Relaxed structures: Fm-3m Al(110) on I4/mmm Dy2O2Te(103)

6 cells of Al(110) on 2 of Dy2O2Te(103), with [001] along [010]; the film is strained by +0.9% and −2.0% in the plane and +0.9% along its normal. The learned potential PET-MAD placed the film on the substrate, for up to three pairs of terminations. DFT then relaxed up to 6 Å on each side of the interface, with the rest of the substrate held and the rest of the film rigid, and the same atoms of each slab alone.

The interface (Al54Dy32O32Te16), relaxed in r2SCAN+rVV10:
134
Lattice="3.8985 0 0 0 17.0228 0 0 0 48" pbc="T T F"
O 1.951 6.576 6.739
O 0.001 15.087 6.739
Te 3.891 1.752 7.4
Te 1.942 10.263 7.4
Dy 1.947 4.472 7.522
Dy 3.896 7.363 7.457
Dy 3.897 12.984 7.522
Dy 1.946 15.874 7.457
O 3.898 5.288 8.181
O 1.948 13.799 8.181
O 1.949 4.005 9.64
O 0 12.516 9.64
Dy 1.948 1.834 10.203
Te 1.951 7.575 10.243
Dy 3.897 10.346 10.203
Te 0.002 16.087 10.243
Dy 3.897 4.767 10.385
Dy 1.948 13.278 10.385
O 0 2.636 10.993
O 1.949 11.148 10.993
O 1.949 1.295 12.394
O 0 9.806 12.394
Dy 0 2.084 13.14
Te 1.949 4.881 13.103
Dy 0 7.679 13.065
Dy 1.949 10.595 13.14
Te 0 13.392 13.103
Dy 1.949 16.19 13.065
O 1.949 8.467 13.811
O 0 16.979 13.811
O 0 7.128 15.227
O 1.949 15.639 15.227
Te 1.949 2.203 15.935
Dy 0 5 15.898
Te 0 10.714 15.935
Dy 1.949 13.511 15.898
Dy 1.949 7.917 15.973
Dy 0 16.428 15.973
O 1.949 5.789 16.643
O 0 14.3 16.643
O 0 4.449 18.06
O 1.949 12.961 18.06
Dy 0 2.321 18.73
Dy 1.949 10.833 18.73
Dy 1.949 5.238 18.805
Te 0 8.036 18.768
Dy 0 13.749 18.805
Te 1.949 16.547 18.768
O 1.949 3.11 19.476
O 0 11.621 19.476
O 0 1.771 20.892
O 1.949 10.282 20.892
Dy 1.949 2.559 21.638
Te 0 5.357 21.601
Dy 1.949 8.154 21.563
Dy 0 11.071 21.638
Te 1.949 13.868 21.601
Dy 0 16.666 21.563
O 1.949 0.432 22.309
O 0 8.943 22.309
O 1.917 7.568 23.705
O 0.034 16.079 23.706
Dy 1.886 5.444 24.376
Dy 0.067 13.956 24.378
Te 3.797 2.674 24.46
Dy 3.863 8.358 24.473
Te 2.051 11.186 24.459
Dy 1.986 16.869 24.473
O 3.835 6.219 25.116
O 2.016 14.73 25.119
O 1.848 4.841 26.576
O 0.106 13.352 26.576
Dy 1.77 2.71 27.209
Te 1.931 8.481 27.168
Dy 0.188 11.219 27.207
Te 0.024 16.994 27.166
Dy 3.807 5.683 27.267
Dy 2.045 14.192 27.27
O 3.722 3.502 28.055
O 2.133 12.012 28.055
Al 3.243 3.464 29.856
Al 2.63 11.974 29.853
Al 3.039 0.609 29.976
Al 2.847 9.124 29.978
Al 2.942 6.319 30.172
Al 2.944 14.825 30.17
Al 1.128 2.045 31.258
Al 0.858 10.557 31.268
Al 1.081 4.843 31.369
Al 0.963 7.754 31.386
Al 0.905 13.354 31.373
Al 1.024 16.264 31.383
Al 2.975 0.659 32.807
Al 2.995 3.418 32.78
Al 2.967 6.275 32.847
Al 2.91 9.17 32.81
Al 2.889 11.93 32.783
Al 2.918 14.787 32.846
Al 1.006 2.03 34.208
Al 1.01 4.854 34.213
Al 0.998 7.708 34.221
Al 0.981 10.541 34.21
Al 0.977 13.366 34.214
Al 0.988 16.221 34.221
Al 2.942 0.607 35.641
Al 2.942 3.444 35.641
Al 2.942 6.281 35.641
Al 2.942 9.118 35.641
Al 2.942 11.955 35.641
Al 2.942 14.792 35.641
Al 0.991 2.022 37.085
Al 0.991 4.859 37.085
Al 0.991 7.696 37.085
Al 0.991 10.534 37.085
Al 0.991 13.371 37.085
Al 0.991 16.208 37.085
Al 2.943 0.601 38.473
Al 2.943 3.438 38.473
Al 2.943 6.275 38.473
Al 2.943 9.112 38.473
Al 2.943 11.949 38.473
Al 2.943 14.786 38.473
Al 0.994 2.013 39.944
Al 0.994 4.85 39.944
Al 0.994 7.687 39.944
Al 0.994 10.524 39.944
Al 0.994 13.361 39.944
Al 0.994 16.199 39.944
Al 2.944 0.593 41.285
Al 2.944 3.43 41.285
Al 2.944 6.267 41.285
Al 2.944 9.104 41.285
Al 2.944 11.941 41.285
Al 2.944 14.778 41.285

The strained slab of Fm-3m Al(110) alone (Al54), relaxed in r2SCAN+rVV10:
54
Lattice="3.8985 0 0 0 17.0228 0 0 0 25.6" pbc="T T F"
Al 2.949 0.577 7.178
Al 2.949 3.414 7.178
Al 2.949 6.252 7.178
Al 2.949 9.089 7.178
Al 2.949 11.925 7.178
Al 2.949 14.763 7.178
Al 0.999 1.996 8.512
Al 0.999 4.834 8.512
Al 0.999 7.671 8.512
Al 0.999 10.508 8.512
Al 0.999 13.345 8.512
Al 0.999 16.182 8.512
Al 2.949 0.579 9.962
Al 2.949 3.416 9.962
Al 2.949 6.253 9.961
Al 2.949 9.09 9.961
Al 2.949 11.927 9.961
Al 2.949 14.764 9.961
Al 1 2 11.366
Al 1 4.837 11.366
Al 1 7.674 11.366
Al 1 10.511 11.366
Al 1 13.348 11.366
Al 1 16.185 11.366
Al 2.949 0.584 12.794
Al 2.949 3.421 12.794
Al 2.949 6.258 12.794
Al 2.949 9.096 12.794
Al 2.949 11.933 12.794
Al 2.949 14.77 12.794
Al 0.998 2 14.237
Al 0.998 4.837 14.237
Al 0.998 7.674 14.237
Al 0.998 10.511 14.237
Al 0.998 13.348 14.237
Al 0.998 16.185 14.237
Al 2.95 0.578 15.625
Al 2.95 3.415 15.625
Al 2.95 6.252 15.625
Al 2.95 9.089 15.625
Al 2.95 11.927 15.625
Al 2.95 14.764 15.625
Al 1 1.99 17.096
Al 1 4.828 17.096
Al 1 7.665 17.096
Al 1 10.502 17.096
Al 1 13.339 17.096
Al 1 16.176 17.096
Al 2.95 0.57 18.437
Al 2.95 3.407 18.437
Al 2.95 6.245 18.437
Al 2.95 9.082 18.437
Al 2.95 11.919 18.437
Al 2.95 14.756 18.437
